Computed properties of SrCaPd2Ga (P2)

SrCaPd2Ga was derived from Sr2Pd2Ga (Fdd2; itself a constructed crystal) by making a 2 + 2 superlattice of Sr and Ca (001) planes (on the ordered crystal's own axes).

Our DFT code relaxed the cell in r2SCAN, with our DFT code's soft PAW datasets, plane waves to 500 eV, Gaussian smearing of 0.1 eV. That geometry also served for the hybrid HSE06 (our DFT code). A copy was also relaxed with PBEsol (our DFT code) and the machine-learned potential PET-OMat-S.

Computing times, on virtual CPUs of a shared AMD EPYC server
Method | k-points | One run
r2SCAN (our DFT code) | 6×4×4 | 5.9 min on 2 CPUs
r2SCAN (VASP) | 6×4×4 | not given
PBEsol (our DFT code) | 6×4×4 | 3 min on 2 CPUs
r2SCAN+D3(BJ) (our DFT code) | 6×4×4 | 90 s on 4 CPUs
HSE06 (our DFT code) | 6×4×4 | 2.1 min on 16 CPUs
HSEsol (our DFT code) | 6×4×4 | 2.7 min on 16 CPUs
PET-OMat-S | n/a | under 1 s on 1 CPU
One run is the wall time to compute the 20-atom cell from scratch, at fixed geometry with those k-points, plus any analysis of its bands, orbitals and charges, which differs between methods.

HSE06 tends to make a metal's bands too wide and its moments too large, so a GGA is often nearer to measurement. The density of states is a broadened average over interpolated bands, and can be 20% or more from the value at the Fermi level itself.

The crystal is monoclinic, P2 (No. 3), with a = 9.304 Å, b = 5.813 Å, c = 9.312 Å, β = 114.1°. Its sites are Ga 1a (0, 0.265, 0), 1d (1/2, 0.778, 1/2), 1b (0, 0.019, 1/2), 1c (1/2, 0.525, 0); Ca 2e (0.710, 0.002, 0.114), 2e (0.380, 0.250, 0.284); Sr 2e (0.221, 0.502, 0.623), 2e (0.117, 0.750, 0.217); Pd 2e (0.781, 0.486, 0.035), 2e (0.290, 0.007, 0.546), 2e (0.039, 0.240, 0.283), 2e (0.456, 0.757, 0.212).

Property | r2SCAN | HSE06 | PBEsol | PET-OMat-S
Formation energy (eV/atom) | −0.744 | n/a | −0.702 | −0.716
Volume per atom (Å³) | 22.98 | n/a | 22.35 | 23.52
Bulk modulus (GPa) | n/a | n/a | n/a | 52
Density of states within 0.4 eV of E_F (states/eV per atom) | 0.45 | 0.39 | 0.47 | n/a

It has no band gap in r2SCAN. It has none in HSE06 or HSEsol either.

At 0 K, PET-OMat-S finds no imaginary vibration in a supercell of 40 atoms.